Relaxed structures from a DFT study of a neutral Sb atom on As's site in clean GaAs(111)B-2×2

They can include metastable forms and reference structures, such as a clean host or a free molecule. Learned potentials proposed many of the starting structures, and made any amorphous part.

A slab (As71Ga60H18Sb), relaxed in r2SCAN+rVV10 with the first 45 atoms held:
150
Lattice="13.834 0 0 6.917 11.9806 0 0 0 32.5" pbc="T T F"
H 12.394 0.087 6
H 0.795 1.204 6
H 7.562 2.704 6
H 5.477 4.08 6
H 7.712 5.197 6
H 14.479 6.697 6
H 12.394 8.073 6
H 14.628 9.191 6
H 7.562 10.691 6
As 0 0 6.51
As 6.917 3.994 6.51
As 13.834 7.987 6.51
H 6.917 0 7.4
H 3.458 1.997 7.4
H 10.375 1.997 7.4
H 13.834 3.994 7.4
H 3.459 5.99 7.4
H 10.376 5.99 7.4
H 6.917 7.987 7.4
H 10.376 9.984 7.4
H 17.293 9.984 7.4
Ga 0 0 8.97
Ga 6.917 0 8.97
Ga 3.458 1.997 8.97
Ga 10.375 1.997 8.97
Ga 6.917 3.994 8.97
Ga 13.834 3.994 8.97
Ga 3.459 5.99 8.97
Ga 10.376 5.99 8.97
Ga 6.917 7.987 8.97
Ga 13.834 7.987 8.97
Ga 10.376 9.984 8.97
Ga 17.293 9.984 8.97
As 2.306 0 9.785
As 9.223 0 9.785
As 5.764 1.997 9.785
As 12.681 1.997 9.785
As 2.306 3.994 9.785
As 9.223 3.994 9.785
As 5.764 5.99 9.785
As 12.681 5.99 9.785
As 9.223 7.987 9.785
As 16.14 7.987 9.785
As 5.764 9.984 9.785
As 12.681 9.984 9.785
Ga 2.288 0.012 12.235
Ga 5.784 2.012 12.232
Ga 12.701 1.982 12.232
Ga 9.205 3.981 12.235
Ga 16.129 3.997 12.206
Ga 5.779 5.972 12.234
Ga 12.697 6.003 12.232
Ga 9.219 7.987 12.208
Ga 16.1 7.987 12.235
Ga 5.779 10.003 12.234
Ga 12.697 9.972 12.232
Ga 16.129 11.978 12.206
As 4.617 0.004 13.024
As 11.519 0.002 13.017
As 4.602 3.992 13.017
As 11.534 3.99 13.024
As 8.083 5.983 13.05
As 11.522 7.987 13.017
As 18.429 7.987 12.995
As 8.083 9.991 13.05
As 8.074 1.983 13.076
As 14.992 2.01 13.075
As 14.985 5.98 13.076
As 14.986 9.994 13.075
Ga 4.613 3.996 15.439
Ga 11.526 7.987 15.439
Ga 18.336 7.987 15.448
Ga 18.447 11.979 15.439
Ga 4.638 0.015 15.493
Ga 8.071 1.967 15.527
Ga 14.988 2.027 15.527
Ga 11.555 3.978 15.493
Ga 8.126 5.894 15.486
Ga 14.961 5.976 15.527
Ga 14.961 9.998 15.527
Ga 8.125 10.08 15.486
As 13.81 0.036 16.301
As 3.477 2.018 16.291
As 10.394 1.975 16.291
As 6.892 3.957 16.301
As 3.443 5.957 16.291
As 10.422 5.989 16.291
As 13.804 7.987 16.3
As 10.422 9.985 16.292
As 17.277 10.017 16.291
As 6.912 0 16.385
As 13.83 3.993 16.385
Sb 6.912 7.987 16.397
Ga 13.778 -0.001 18.745
Ga 10.408 1.949 18.734
Ga 3.491 2.046 18.734
Ga 6.861 3.995 18.745
Ga 3.49 5.947 18.738
Ga 10.405 6.036 18.738
Ga 13.774 7.987 18.741
Ga 10.405 9.939 18.738
Ga 17.324 10.029 18.738
Ga 6.915 0 18.857
Ga 13.832 3.993 18.857
Ga 6.914 7.987 19.003
As 2.307 0.001 19.336
As 9.224 3.993 19.336
As 16.139 7.987 19.336
As 9.239 0 19.658
As 5.758 2.009 19.668
As 12.675 1.984 19.669
As 2.322 3.994 19.658
As 5.746 5.959 19.71
As 12.675 6.002 19.668
As 9.26 7.987 19.699
As 12.674 9.972 19.669
As 19.581 10.015 19.71
Ga 9.221 3.999 21.703
Ga 16.145 7.988 21.703
Ga 9.221 11.978 21.704
Ga 9.412 0.004 22.148
Ga 2.495 3.991 22.148
Ga 12.583 1.836 22.156
Ga 5.668 2.159 22.155
Ga 5.659 5.811 22.189
Ga 12.591 6.156 22.155
Ga 9.431 7.987 22.181
Ga 12.589 9.82 22.155
Ga 19.495 10.164 22.188
As 1.194 1.921 22.707
As 8.112 2.074 22.706
As 11.441 3.997 22.71
As 8.113 5.917 22.722
As 15.034 6.065 22.706
As 18.359 7.987 22.725
As 15.033 9.911 22.707
As 8.114 10.059 22.722
As 11.441 11.978 22.71
As 11.515 0.019 23.355
As 4.599 3.973 23.355
As 11.549 7.987 23.354
As 3.743 0.009 25.029
As 1.593 1.251 25.026
As 8.511 2.744 25.026
As 10.661 3.986 25.028
As 8.511 5.227 25.036
As 15.413 6.745 25.026
As 17.562 7.987 25.038
As 15.413 9.229 25.026
As 8.511 10.748 25.036
